Relaxed point defects in OsSbAs (Pmn21)

Each is one defect in a periodic cell, named by the atoms that it adds and removes. Nearby atoms may have rearranged, and its site needn't be the most stable one. Unless it was free, the lattice is the bulk crystal's, which may come from another functional.

One Os vacancy (As16Os15Sb16, charge -2), loosely relaxed in r2SCAN+rVV10:
47
Lattice="6.2627 -5.6818 -6.4511 6.2627 5.6818 -6.4511 6.2627 -5.6818 6.4511" pbc="T T T"
Sb 12.525 -0.459 -10.522
As 9.385 -2.446 -8.756
As 12.526 -2.456 -8.745
Sb 7.68 0.363 -7.282
Sb 10.942 0.436 -7.3
Os 9.417 -1.528 -6.455
Os 12.526 -1.546 -6.447
As 7.638 -3.154 -5.546
As 10.928 -3.227 -5.529
As 14.126 -3.227 -5.528
As 7.823 2.43 -5.547
Sb 12.524 -6.165 -4.073
Sb 9.388 -6.121 -4.077
Sb 15.663 -6.12 -4.076
Sb 9.381 -0.457 -4.08
Sb 12.528 -0.458 -4.078
Sb 6.265 -0.435 -4.108
Os 10.97 -4.153 -3.23
Os 14.079 -4.155 -3.229
Os 4.73 -4.131 -3.228
Os 7.797 -4.132 -3.229
Os 4.7 1.543 -3.211
Os 7.831 1.546 -3.21
As 12.529 -8.153 -2.322
As 9.407 -8.128 -2.303
As 3.126 -2.472 -2.303
As 9.397 -2.47 -2.304
As 12.525 -2.463 -2.301
As 6.264 -2.4 -2.313
Sb 11.103 -5.315 -0.833
Sb 7.848 -5.245 -0.849
Sb 1.553 0.48 -0.841
Sb 4.703 0.454 -0.842
Sb 7.827 0.455 -0.841
Sb 10.977 0.481 -0.841
Os 9.373 -7.211 -0.003
Os 3.121 -1.536 -0.005
Os 6.265 -1.547 -0.007
Os 9.408 -1.534 -0.005
Os 12.527 -1.542 -0.005
As 11.155 -8.834 0.906
As 10.97 -3.251 0.904
As 4.699 -3.234 0.903
As 7.831 -3.234 0.904
Sb 9.41 -6.14 2.372
Os 4.694 -4.147 3.199
Os 7.835 -4.146 3.199

One Os vacancy (As16Os15Sb16, charge -4), loosely relaxed in r2SCAN+rVV10:
47
Lattice="6.2627 -5.6818 -6.4511 6.2627 5.6818 -6.4511 6.2627 -5.6818 6.4511" pbc="T T T"
Sb 12.526 -0.449 -10.52
As 12.527 -2.46 -8.758
As 9.392 -2.437 -8.756
Sb 7.689 0.344 -7.274
Sb 10.94 0.444 -7.299
Os 9.45 -1.531 -6.458
Os 12.526 -1.532 -6.453
As 7.681 -3.17 -5.561
As 7.833 2.429 -5.558
As 10.934 -3.229 -5.526
As 14.121 -3.23 -5.526
Sb 12.526 -6.16 -4.058
Sb 9.386 -6.113 -4.086
Sb 15.669 -6.113 -4.084
Sb 9.384 -0.461 -4.085
Sb 6.264 -0.43 -4.12
Sb 12.526 -0.442 -4.076
Os 4.687 -4.127 -3.228
Os 7.844 -4.128 -3.227
Os 10.96 -4.148 -3.22
Os 14.095 -4.149 -3.219
Os 4.675 1.535 -3.218
Os 7.854 1.537 -3.218
As 12.529 -8.164 -2.313
As 9.4 -8.118 -2.305
As 3.125 -2.465 -2.299
As 9.405 -2.463 -2.299
As 12.528 -2.463 -2.298
As 6.265 -2.433 -2.309
Sb 11.097 -5.335 -0.823
Sb 7.849 -5.236 -0.846
Sb 1.581 0.485 -0.827
Sb 4.692 0.457 -0.843
Sb 7.833 0.457 -0.843
Sb 10.947 0.488 -0.827
Os 9.337 -7.211 -0.007
Os 3.137 -1.549 -0.005
Os 6.261 -1.542 -0.002
Os 9.392 -1.545 -0.005
Os 12.524 -1.528 -0.005
As 11.112 -8.845 0.892
As 10.954 -3.253 0.893
As 4.694 -3.236 0.905
As 7.832 -3.233 0.907
Sb 9.405 -6.144 2.366
Os 4.667 -4.144 3.203
Os 7.861 -4.145 3.203

One Os vacancy (As16Os15Sb16, charge -1, atomic moments summing to 0.7 μB), loosely relaxed in r2SCAN+rVV10:
47
Lattice="6.2627 -5.6818 -6.4511 6.2627 5.6818 -6.4511 6.2627 -5.6818 6.4511" pbc="T T T"
Sb 12.525 -0.452 -10.532
As 12.526 -2.454 -8.755
As 9.394 -2.448 -8.749
Sb 7.707 0.355 -7.276
Sb 10.946 0.439 -7.297
Os 9.431 -1.534 -6.452
Os 12.527 -1.547 -6.449
As 7.821 2.434 -5.554
As 7.69 -3.15 -5.535
As 10.939 -3.233 -5.523
As 14.116 -3.233 -5.523
Sb 9.385 -6.126 -4.074
Sb 12.525 -6.142 -4.096
Sb 15.667 -6.126 -4.074
Sb 9.392 -0.46 -4.081
Sb 12.527 -0.458 -4.076
Sb 6.264 -0.441 -4.068
Os 10.973 -4.162 -3.223
Os 14.078 -4.163 -3.222
Os 4.726 -4.125 -3.231
Os 7.801 -4.126 -3.231
Os 4.703 1.541 -3.231
Os 7.825 1.542 -3.231
As 12.528 -8.136 -2.362
As 9.397 -8.13 -2.297
As 3.121 -2.47 -2.301
As 9.405 -2.47 -2.301
As 12.525 -2.467 -2.3
As 6.263 -2.449 -2.287
Sb 11.081 -5.325 -0.825
Sb 7.844 -5.242 -0.845
Sb 1.551 0.481 -0.841
Sb 4.695 0.46 -0.849
Sb 7.833 0.461 -0.848
Sb 10.978 0.482 -0.84
Os 9.359 -7.218 -0.001
Os 3.123 -1.535 -0.006
Os 6.264 -1.532 -0.019
Os 9.405 -1.533 -0.006
Os 12.527 -1.539 -0.01
As 11.103 -8.83 0.916
As 4.698 -3.227 0.904
As 7.831 -3.226 0.904
As 10.971 -3.247 0.896
Sb 9.399 -6.143 2.37
Os 4.698 -4.138 3.208
Os 7.831 -4.139 3.207

One Os vacancy (As16Os15Sb16, charge -3, atomic moments summing to 0.8 μB), loosely relaxed in r2SCAN+rVV10:
47
Lattice="6.2627 -5.6818 -6.4511 6.2627 5.6818 -6.4511 6.2627 -5.6818 6.4511" pbc="T T T"
Sb 12.526 -0.455 -10.524
As 12.527 -2.458 -8.751
As 9.389 -2.442 -8.755
Sb 7.688 0.352 -7.278
Sb 10.942 0.441 -7.297
Os 9.437 -1.53 -6.456
Os 12.526 -1.541 -6.45
As 7.658 -3.161 -5.554
As 7.828 2.428 -5.555
As 10.931 -3.23 -5.528
As 14.124 -3.23 -5.527
Sb 12.526 -6.162 -4.066
Sb 9.388 -6.118 -4.082
Sb 15.666 -6.117 -4.08
Sb 9.383 -0.458 -4.084
Sb 6.264 -0.435 -4.115
Sb 12.527 -0.45 -4.08
Os 10.964 -4.151 -3.225
Os 14.088 -4.152 -3.224
Os 4.712 -4.132 -3.227
Os 7.818 -4.133 -3.227
Os 4.69 1.54 -3.215
Os 7.84 1.542 -3.215
As 12.529 -8.157 -2.314
As 9.403 -8.123 -2.304
As 3.127 -2.469 -2.302
As 9.401 -2.467 -2.302
As 12.526 -2.462 -2.3
As 6.265 -2.415 -2.312
Sb 11.098 -5.325 -0.827
Sb 7.847 -5.24 -0.846
Sb 1.568 0.483 -0.831
Sb 4.697 0.456 -0.842
Sb 7.83 0.457 -0.842
Sb 10.96 0.486 -0.83
Os 9.351 -7.211 -0.005
Os 3.129 -1.542 -0.005
Os 6.262 -1.543 -0.006
Os 9.399 -1.539 -0.005
Os 12.525 -1.536 -0.007
As 11.135 -8.837 0.9
As 10.96 -3.252 0.896
As 4.697 -3.235 0.905
As 7.83 -3.233 0.905
Sb 9.407 -6.14 2.367
Os 4.684 -4.144 3.204
Os 7.844 -4.143 3.202

One Sb vacancy (As16Os16Sb15, charge -1), loosely relaxed in r2SCAN+rVV10:
47
Lattice="6.2627 -5.6818 -6.4511 6.2627 5.6818 -6.4511 6.2627 -5.6818 6.4511" pbc="T T T"
Sb 12.524 -0.456 -10.524
As 9.395 -2.463 -8.769
As 12.522 -2.458 -8.775
Sb 10.939 0.431 -7.279
Sb 7.812 0.455 -7.302
Os 9.358 -1.544 -6.47
Os 12.525 -1.537 -6.456
As 7.829 -3.246 -5.56
As 10.951 -3.218 -5.537
As 14.101 -3.217 -5.539
As 7.802 2.453 -5.51
Sb 9.396 -6.135 -4.085
Sb 12.523 -6.118 -4.072
Sb 15.652 -6.136 -4.078
Sb 12.523 -0.451 -4.079
Sb 9.178 -0.439 -4.083
Os 4.703 -4.118 -3.227
Os 7.82 -4.119 -3.225
Os 10.947 -4.137 -3.236
Os 14.099 -4.136 -3.238
Os 4.657 1.613 -3.218
Os 7.863 1.615 -3.219
As 12.524 -8.153 -2.319
As 9.389 -8.143 -2.324
As 3.123 -2.428 -2.328
As 9.398 -2.427 -2.324
As 12.523 -2.448 -2.317
As 6.26 -2.666 -2.142
Sb 1.567 0.433 -0.873
Sb 10.956 0.432 -0.877
Sb 4.696 0.46 -0.9
Sb 7.826 0.461 -0.9
Sb 7.85 -5.25 -0.825
Sb 10.977 -5.225 -0.847
Os 12.525 -7.297 -0.092
Os 9.431 -7.228 -0.025
Os 6.262 -1.556 -0.039
Os 3.133 -1.542 -0.022
Os 9.39 -1.541 -0.017
Os 12.523 -1.537 -0.009
As 10.959 -8.929 0.889
As 4.669 -3.233 0.93
As 7.855 -3.233 0.933
As 10.985 -3.229 0.944
Sb 9.605 -6.122 2.362
Os 4.706 -4.143 3.22
Os 7.815 -4.144 3.223

One Sb vacancy (As16Os16Sb15, charge -3), relaxed in r2SCAN+rVV10:
47
Lattice="6.2627 -5.6818 -6.4511 6.2627 5.6818 -6.4511 6.2627 -5.6818 6.4511" pbc="T T T"
Sb 12.524 -0.48 -10.509
As 9.382 -2.46 -8.759
As 12.523 -2.466 -8.759
Sb 7.808 0.443 -7.29
Sb 10.96 0.445 -7.299
Os 9.353 -1.542 -6.447
Os 12.525 -1.541 -6.441
As 7.82 -3.256 -5.531
As 10.95 -3.225 -5.528
As 14.101 -3.225 -5.531
As 7.809 2.447 -5.498
Sb 9.401 -6.134 -4.081
Sb 12.523 -6.136 -4.084
Sb 15.645 -6.137 -4.074
Sb 9.179 -0.452 -4.056
Sb 12.524 -0.455 -4.071
Os 4.698 -4.178 -3.233
Os 7.822 -4.177 -3.229
Os 10.972 -4.149 -3.226
Os 14.075 -4.147 -3.228
Os 4.648 1.616 -3.199
Os 7.874 1.618 -3.201
As 6.259 -2.258 -2.605
As 9.403 -8.139 -2.315
As 12.525 -8.144 -2.307
As 3.158 -2.466 -2.321
As 9.362 -2.466 -2.317
As 12.523 -2.451 -2.312
Sb 1.569 0.428 -0.858
Sb 4.706 0.442 -0.888
Sb 7.818 0.442 -0.891
Sb 10.953 0.428 -0.863
Sb 7.828 -5.235 -0.844
Sb 10.98 -5.237 -0.836
Os 12.525 -7.306 -0.057
Os 9.434 -7.225 -0.002
Os 3.128 -1.556 -0.009
Os 9.395 -1.554 -0.005
Os 6.262 -1.535 -0.018
Os 12.523 -1.548 -0.003
As 10.967 -8.938 0.917
As 4.703 -3.233 0.915
As 7.821 -3.233 0.919
As 10.979 -3.234 0.956
Sb 9.607 -6.135 2.389
Os 4.716 -4.15 3.23
Os 7.807 -4.153 3.234

One Sb vacancy (As16Os16Sb15, charge -5), loosely relaxed in r2SCAN+rVV10:
47
Lattice="6.2627 -5.6818 -6.4511 6.2627 5.6818 -6.4511 6.2627 -5.6818 6.4511" pbc="T T T"
Sb 12.485 -0.49 -10.513
As 9.373 -2.461 -8.766
As 12.504 -2.45 -8.743
Sb 10.922 0.442 -7.265
Sb 7.829 0.473 -7.3
Os 6.36 -1.586 -6.475
Os 9.298 -1.581 -6.472
Os 12.491 -1.53 -6.428
As 7.827 -3.372 -5.576
As 10.907 -3.193 -5.496
As 14.091 -3.203 -5.524
As 7.826 2.47 -5.495
Sb 7.887 -0.721 -4.216
Sb 9.415 -6.167 -4.06
Sb 12.513 -6.111 -4.087
Sb 15.651 -6.113 -4.079
Sb 12.346 -0.424 -4.061
Os 7.811 -4.276 -3.22
Os 4.712 -4.124 -3.212
Os 10.94 -4.119 -3.205
Os 14.074 -4.11 -3.224
Os 4.656 1.623 -3.196
Os 7.827 1.645 -3.204
As 6.324 -2.406 -2.393
As 9.311 -2.424 -2.379
As 9.411 -8.133 -2.296
As 12.539 -8.142 -2.317
As 3.144 -2.436 -2.323
As 12.496 -2.427 -2.321
Sb 1.564 0.383 -0.926
Sb 4.707 0.465 -0.875
Sb 7.823 0.465 -0.897
Sb 10.946 0.465 -0.879
Sb 7.827 -5.256 -0.832
Sb 11.004 -5.245 -0.809
Os 9.432 -7.21 0.022
Os 3.154 -1.542 -0.011
Os 6.261 -1.533 -0.02
Os 9.389 -1.532 -0.018
Os 12.498 -1.541 -0.012
As 7.825 -3.231 0.912
As 11.017 -8.874 0.951
As 4.69 -3.235 0.951
As 10.965 -3.237 0.953
Sb 9.576 -6.108 2.391
Os 7.825 -4.173 3.191
Os 4.735 -4.06 3.25

One Sb vacancy (As16Os16Sb15, charge -2, atomic moments summing to 0.7 μB), relaxed in r2SCAN+rVV10:
47
Lattice="6.2627 -5.6818 -6.4511 6.2627 5.6818 -6.4511 6.2627 -5.6818 6.4511" pbc="T T T"
Sb 12.525 -0.469 -10.512
As 9.392 -2.466 -8.765
As 12.523 -2.468 -8.765
Sb 10.95 0.445 -7.298
Sb 7.812 0.454 -7.306
Os 9.354 -1.538 -6.465
Os 12.524 -1.531 -6.452
As 7.821 -3.244 -5.55
As 10.951 -3.218 -5.543
As 14.099 -3.217 -5.544
As 7.805 2.445 -5.504
Sb 9.399 -6.135 -4.079
Sb 12.524 -6.122 -4.07
Sb 15.65 -6.137 -4.072
Sb 9.177 -0.45 -4.073
Sb 12.524 -0.455 -4.075
Os 4.704 -4.145 -3.233
Os 7.82 -4.144 -3.23
Os 10.96 -4.135 -3.239
Os 14.089 -4.135 -3.241
Os 4.655 1.608 -3.209
Os 7.868 1.609 -3.21
As 12.525 -8.154 -2.318
As 9.394 -8.146 -2.319
As 6.26 -2.45 -2.338
As 3.139 -2.447 -2.322
As 9.384 -2.447 -2.318
As 12.524 -2.449 -2.313
Sb 10.975 -5.227 -0.852
Sb 1.567 0.429 -0.86
Sb 4.702 0.446 -0.891
Sb 7.821 0.446 -0.892
Sb 10.955 0.429 -0.863
Sb 7.835 -5.235 -0.843
Os 12.524 -7.294 -0.089
Os 9.431 -7.22 -0.019
Os 3.13 -1.552 -0.011
Os 6.261 -1.554 -0.011
Os 9.392 -1.55 -0.007
Os 12.523 -1.545 -0.002
As 10.964 -8.926 0.898
As 4.687 -3.239 0.927
As 7.837 -3.238 0.931
As 10.981 -3.237 0.948
Sb 9.609 -6.132 2.374
Os 4.709 -4.154 3.23
Os 7.814 -4.155 3.233

One Sb vacancy (As16Os16Sb15, charge -4, atomic moments summing to 0.7 μB), relaxed in r2SCAN+rVV10:
47
Lattice="6.2627 -5.6818 -6.4511 6.2627 5.6818 -6.4511 6.2627 -5.6818 6.4511" pbc="T T T"
Sb 12.496 -0.489 -10.515
As 9.375 -2.461 -8.762
As 12.504 -2.451 -8.747
Sb 10.916 0.44 -7.271
Sb 7.821 0.481 -7.298
Os 6.345 -1.584 -6.469
Os 9.29 -1.583 -6.472
Os 12.488 -1.528 -6.432
As 7.818 -3.373 -5.583
As 10.906 -3.197 -5.513
As 14.085 -3.196 -5.524
As 7.824 2.475 -5.492
Sb 7.934 -0.73 -4.154
Sb 9.415 -6.166 -4.065
Sb 12.523 -6.117 -4.076
Sb 15.652 -6.118 -4.072
Sb 12.351 -0.424 -4.065
Os 7.821 -4.272 -3.218
Os 4.714 -4.119 -3.218
Os 10.941 -4.116 -3.218
Os 14.084 -4.114 -3.232
Os 4.653 1.623 -3.198
Os 7.83 1.648 -3.208
As 6.334 -2.418 -2.396
As 9.316 -2.44 -2.366
As 9.411 -8.13 -2.297
As 12.539 -8.14 -2.307
As 3.148 -2.431 -2.326
As 12.503 -2.427 -2.325
Sb 1.561 0.38 -0.925
Sb 4.702 0.463 -0.88
Sb 7.826 0.478 -0.889
Sb 10.946 0.462 -0.88
Sb 7.821 -5.257 -0.83
Sb 10.991 -5.242 -0.821
Os 9.42 -7.21 0.019
Os 3.149 -1.543 -0.013
Os 6.266 -1.53 -0.027
Os 9.384 -1.531 -0.02
Os 12.498 -1.543 -0.013
As 11 -8.882 0.939
As 4.686 -3.234 0.945
As 7.824 -3.23 0.913
As 10.968 -3.237 0.947
Sb 9.567 -6.107 2.388
Os 7.824 -4.166 3.203
Os 4.737 -4.059 3.254

One As vacancy (As15Os16Sb16, charge +1), loosely relaxed in r2SCAN+rVV10:
47
Lattice="6.2627 -5.6818 -6.4511 6.2627 5.6818 -6.4511 6.2627 -5.6818 6.4511" pbc="T T T"
Sb 12.523 -0.551 -10.523
As 9.398 -2.445 -8.766
As 12.521 -2.496 -8.716
Sb 7.865 0.464 -7.326
Sb 11.002 0.471 -7.33
Os 9.4 -1.535 -6.453
Os 12.523 -1.541 -6.442
Os 6.261 4.111 -6.45
As 7.818 -3.216 -5.535
As 10.961 -3.227 -5.537
As 14.086 -3.226 -5.537
As 7.851 2.448 -5.547
Sb 6.262 -0.269 -4.255
Sb 9.37 -6.079 -4.088
Sb 12.523 -6.125 -4.054
Sb 15.675 -6.08 -4.085
Sb 9.398 -0.476 -4.068
Sb 12.523 -0.451 -4.066
Os 4.819 -4.152 -3.274
Os 7.7 -4.152 -3.274
Os 10.964 -4.14 -3.243
Os 14.083 -4.139 -3.242
Os 4.694 1.509 -3.224
Os 7.828 1.511 -3.223
As 9.386 -8.125 -2.318
As 12.523 -8.14 -2.31
As 3.225 -2.504 -2.311
As 9.293 -2.503 -2.309
As 12.521 -2.454 -2.312
Sb 7.78 -5.211 -0.88
Sb 10.92 -5.218 -0.876
Sb 1.564 0.44 -0.837
Sb 4.703 0.431 -0.837
Sb 7.819 0.432 -0.837
Sb 10.957 0.441 -0.835
Os 9.382 -7.216 -0.003
Os 12.523 -7.195 -0.02
Os 3.153 -1.542 -0.006
Os 9.369 -1.539 -0.002
Os 6.26 -1.52 0.118
As 10.967 -8.894 0.919
As 4.701 -3.237 0.945
As 7.821 -3.235 0.945
As 10.934 -3.234 0.903
Sb 9.385 -6.158 2.382
Os 4.683 -4.142 3.24
Os 7.84 -4.141 3.241

One As vacancy (As15Os16Sb16, charge -1, atomic moments summing to 1.6 μB), loosely relaxed in r2SCAN+rVV10:
47
Lattice="6.2627 -5.6818 -6.4511 6.2627 5.6818 -6.4511 6.2627 -5.6818 6.4511" pbc="T T T"
Sb 12.523 -0.473 -10.528
As 9.403 -2.457 -8.766
As 12.522 -2.462 -8.757
Sb 10.986 0.483 -7.351
Sb 7.82 0.458 -7.299
Os 9.402 -1.521 -6.47
Os 12.523 -1.524 -6.458
As 7.833 -3.216 -5.554
As 10.961 -3.212 -5.536
As 14.086 -3.211 -5.537
As 7.82 2.445 -5.53
Sb 9.379 -6.107 -4.08
Sb 12.524 -6.123 -4.069
Sb 15.667 -6.106 -4.079
Sb 9.367 -0.44 -4.093
Sb 12.523 -0.443 -4.076
Sb 6.261 -0.696 -3.822
Os 4.696 -4.157 -3.292
Os 7.824 -4.157 -3.292
Os 10.969 -4.131 -3.24
Os 14.078 -4.13 -3.239
Os 4.703 1.532 -3.228
Os 7.818 1.533 -3.229
As 9.38 -8.138 -2.316
As 12.523 -8.13 -2.309
As 3.205 -2.462 -2.323
As 9.316 -2.462 -2.321
As 12.522 -2.446 -2.316
Sb 7.797 -5.198 -0.899
Sb 1.567 0.442 -0.859
Sb 10.954 0.443 -0.86
Sb 10.964 -5.224 -0.848
Sb 4.703 0.451 -0.848
Sb 7.819 0.451 -0.849
Os 9.381 -7.202 -0.019
Os 12.523 -7.243 -0.022
Os 3.145 -1.537 -0.012
Os 9.376 -1.537 -0.01
Os 12.523 -1.549 -0.014
Os 6.26 -1.501 0.075
As 10.951 -8.897 0.898
As 4.7 -3.221 0.924
As 7.821 -3.22 0.926
As 10.964 -3.237 0.922
Sb 9.416 -6.123 2.357
Os 4.692 -4.137 3.219
Os 7.829 -4.137 3.221

One As vacancy (As15Os16Sb16, charge -3), loosely relaxed in r2SCAN+rVV10:
47
Lattice="6.2627 -5.6818 -6.4511 6.2627 5.6818 -6.4511 6.2627 -5.6818 6.4511" pbc="T T T"
Sb 12.522 -0.439 -10.543
Os 10.901 1.46 -9.75
As 9.396 -2.45 -8.768
As 12.523 -2.431 -8.787
Sb 10.981 0.475 -7.361
Sb 7.813 0.452 -7.292
Os 9.397 -1.524 -6.462
Os 12.523 -1.524 -6.466
Os 6.261 -1.584 -6.446
As 7.832 -3.234 -5.534
As 10.962 -3.206 -5.524
As 14.087 -3.205 -5.523
As 7.817 2.458 -5.533
Sb 9.399 -6.118 -4.085
Sb 12.523 -6.127 -4.064
Sb 15.644 -6.119 -4.084
Sb 9.36 -0.436 -4.084
Sb 12.524 -0.434 -4.088
Sb 6.261 -0.784 -3.665
Os 7.879 -4.221 -3.298
Os 10.995 -4.136 -3.235
Os 14.05 -4.135 -3.234
Os 4.696 1.552 -3.232
Os 7.827 1.552 -3.231
As 9.389 -8.131 -2.318
As 12.524 -8.124 -2.3
As 3.248 -2.458 -2.347
As 9.271 -2.457 -2.347
As 12.522 -2.433 -2.326
Sb 7.802 -5.207 -0.91
Sb 1.571 0.448 -0.87
Sb 10.949 0.449 -0.869
Sb 4.695 0.473 -0.852
Sb 7.826 0.474 -0.851
Sb 10.972 -5.23 -0.841
Os 9.387 -7.205 -0.011
Os 3.15 -1.54 -0.021
Os 9.37 -1.539 -0.02
Os 12.522 -1.532 -0.031
Os 6.26 -1.462 0.057
As 10.954 -8.915 0.917
As 4.706 -3.209 0.906
As 7.814 -3.209 0.906
As 10.966 -3.223 0.917
Sb 9.426 -6.118 2.368
Os 4.706 -4.129 3.21
Os 7.816 -4.129 3.21

One As vacancy (As15Os16Sb16, charge +2, atomic moments summing to 0.9 μB), loosely relaxed in r2SCAN+rVV10:
47
Lattice="6.2627 -5.6818 -6.4511 6.2627 5.6818 -6.4511 6.2627 -5.6818 6.4511" pbc="T T T"
Sb 12.521 -0.601 -10.543
As 9.406 -2.441 -8.769
As 12.523 -2.511 -8.703
Sb 7.868 0.467 -7.328
Sb 11 0.47 -7.287
Os 9.399 -1.539 -6.454
Os 12.523 -1.549 -6.437
As 7.819 -3.223 -5.572
As 7.855 2.443 -5.551
As 10.959 -3.232 -5.535
As 14.089 -3.231 -5.534
Sb 6.262 -0.259 -4.264
Sb 9.357 -6.074 -4.084
Sb 12.523 -6.119 -4.057
Sb 15.685 -6.075 -4.083
Sb 9.395 -0.48 -4.062
Sb 12.524 -0.452 -4.062
Os 4.957 -4.128 -3.253
Os 7.559 -4.126 -3.254
Os 10.943 -4.141 -3.242
Os 14.103 -4.14 -3.24
Os 4.694 1.512 -3.226
Os 7.83 1.513 -3.225
As 9.379 -8.121 -2.319
As 12.524 -8.138 -2.315
As 3.264 -2.503 -2.312
As 9.256 -2.503 -2.311
As 12.52 -2.462 -2.321
Sb 10.916 -5.215 -0.878
Sb 1.562 0.429 -0.855
Sb 10.959 0.43 -0.853
Sb 7.783 -5.211 -0.837
Sb 4.7 0.435 -0.839
Sb 7.822 0.437 -0.838
Os 9.384 -7.22 -0.003
Os 12.523 -7.196 -0.02
Os 12.523 -1.579 -0.013
Os 3.148 -1.539 0
Os 9.372 -1.538 0.002
Os 6.26 -1.512 0.115
As 10.965 -8.904 0.882
As 10.928 -3.239 0.899
As 4.7 -3.215 0.956
As 7.822 -3.215 0.956
Sb 9.391 -6.163 2.389
Os 4.682 -4.136 3.236
Os 7.843 -4.136 3.236

One interstitial Os atom (As16Os17Sb16, charge +2), loosely relaxed in r2SCAN+rVV10:
49
Lattice="6.2627 -5.6818 -6.4511 6.2627 5.6818 -6.4511 6.2627 -5.6818 6.4511" pbc="T T T"
Sb 12.524 -0.617 -10.378
As 9.393 -2.458 -8.797
As 12.525 -2.615 -8.658
Sb 7.83 0.45 -7.318
Sb 10.978 0.461 -7.304
Os 12.524 -1.579 -6.465
Os 9.435 -1.531 -6.492
Os 6.262 -4.431 -5.676
As 10.983 -3.261 -5.544
As 14.067 -3.261 -5.544
As 7.846 2.433 -5.544
As 7.989 -2.949 -5.333
Sb 12.525 -6.154 -4.086
Sb 9.396 -6.143 -4.109
Sb 15.653 -6.143 -4.109
Sb 12.526 -0.467 -4.128
Sb 6.263 -0.44 -4.073
Sb 9.422 -0.443 -4.087
Os 10.958 -4.163 -3.246
Os 14.091 -4.162 -3.247
Os 4.702 -4.146 -3.238
Os 7.822 -4.148 -3.237
Os 4.68 1.519 -3.247
Os 7.846 1.52 -3.247
As 12.526 -8.154 -2.335
As 9.395 -8.139 -2.346
As 3.111 -2.479 -2.308
As 9.411 -2.48 -2.308
As 12.523 -2.485 -2.332
As 6.261 -2.441 -2.295
Sb 1.559 0.325 -1.024
Sb 10.964 0.325 -1.024
Sb 7.808 -5.221 -0.852
Sb 10.956 -5.232 -0.867
Sb 4.683 0.439 -0.864
Sb 7.843 0.439 -0.863
Os 9.351 -7.212 -0.041
Os 12.526 -7.216 -0.026
Os 3.141 -1.565 -0.027
Os 9.382 -1.567 -0.027
Os 12.523 -1.605 -0.016
Os 6.262 -1.537 -0.029
As 4.711 -3.221 0.897
As 7.813 -3.221 0.897
As 10.942 -3.25 0.906
As 10.799 -8.629 1.117
Sb 9.367 -6.125 2.363
Os 4.703 -4.146 3.159
Os 7.824 -4.147 3.16

One interstitial Os atom (As16Os17Sb16, charge +4), loosely relaxed in r2SCAN+rVV10:
49
Lattice="6.2627 -5.6818 -6.4511 6.2627 5.6818 -6.4511 6.2627 -5.6818 6.4511" pbc="T T T"
Sb 12.523 -0.594 -10.272
As 9.407 -2.452 -8.8
As 12.524 -2.631 -8.646
Sb 7.828 0.437 -7.322
Sb 10.968 0.466 -7.298
Os 12.525 -1.572 -6.453
Os 9.43 -1.54 -6.497
Os 6.262 4.144 -6.424
Os 6.261 -4.529 -5.701
As 7.841 2.438 -5.559
As 10.988 -3.254 -5.534
As 14.064 -3.254 -5.535
As 7.986 -2.968 -5.353
Sb 9.407 -6.144 -4.108
Sb 12.525 -6.143 -4.093
Sb 15.642 -6.144 -4.109
Sb 12.525 -0.467 -4.076
Sb 6.262 -0.449 -4.083
Sb 9.414 -0.437 -4.105
Os 4.716 -4.145 -3.268
Os 7.807 -4.147 -3.268
Os 10.956 -4.155 -3.238
Os 14.094 -4.153 -3.238
Os 4.697 1.518 -3.249
Os 7.828 1.519 -3.25
As 12.525 -8.145 -2.359
As 9.38 -8.134 -2.349
As 3.116 -2.47 -2.321
As 6.261 -2.453 -2.282
As 9.405 -2.471 -2.321
As 12.524 -2.495 -2.288
Sb 1.644 0.344 -1.042
Sb 10.88 0.342 -1.043
Sb 10.958 -5.245 -0.87
Sb 4.705 0.437 -0.862
Sb 7.821 0.437 -0.861
Sb 7.817 -5.215 -0.848
Os 12.525 -7.265 -0.034
Os 9.356 -7.221 -0.047
Os 3.135 -1.555 -0.032
Os 9.389 -1.557 -0.032
Os 6.263 -1.55 -0.024
As 4.705 -3.222 0.897
As 7.821 -3.222 0.897
As 10.949 -3.244 0.892
As 10.802 -8.647 1.098
Sb 9.373 -6.117 2.345
Os 4.686 -4.133 3.159
Os 7.839 -4.132 3.16

One interstitial Os atom (As16Os17Sb16, charge -2), loosely relaxed in r2SCAN+rVV10:
49
Lattice="6.2627 -5.6818 -6.4511 6.2627 5.6818 -6.4511 6.2627 -5.6818 6.4511" pbc="T T T"
Sb 12.536 -0.467 -10.305
Os 10.722 1.531 -9.696
As 9.44 -2.448 -8.764
As 12.546 -2.601 -8.682
Sb 7.827 0.281 -7.286
Sb 11.004 0.505 -7.328
Os 12.577 -1.572 -6.464
Os 9.69 -1.515 -6.5
Os 6.272 4.083 -6.459
Os 6.247 -4.388 -5.631
As 7.829 2.397 -5.577
As 11.03 -3.28 -5.544
As 14.035 -3.275 -5.528
As 7.975 -2.814 -5.466
Sb 12.513 -6.185 -4.093
Sb 15.612 -6.18 -4.105
Sb 9.425 -6.135 -4.134
Sb 9.469 -0.441 -4.119
Sb 12.548 -0.443 -4.117
Sb 6.238 -0.505 -4.047
Os 8.038 -4.094 -3.298
Os 7.847 1.491 -3.263
Os 10.999 -4.159 -3.243
Os 14.047 -4.203 -3.233
Os 4.69 1.508 -3.244
As 9.383 -8.134 -2.351
As 6.256 -2.584 -2.359
As 12.492 -8.139 -2.278
As 3.042 -2.462 -2.304
As 12.539 -2.493 -2.31
As 9.468 -2.434 -2.324
Sb 10.977 0.339 -0.995
Sb 1.574 0.38 -0.959
Sb 7.826 -5.192 -0.916
Sb 10.935 -5.227 -0.867
Sb 4.706 0.411 -0.866
Sb 7.84 0.412 -0.874
Os 9.292 -7.201 -0.046
Os 12.298 -7.229 0.031
Os 3.13 -1.569 -0.031
Os 6.269 -1.569 -0.041
Os 9.393 -1.561 -0.027
As 4.71 -3.218 0.898
As 7.827 -3.22 0.894
As 10.957 -3.243 0.914
As 10.67 -8.702 1.119
Sb 9.343 -6.103 2.354
Os 4.708 -4.138 3.174
Os 7.827 -4.122 3.197
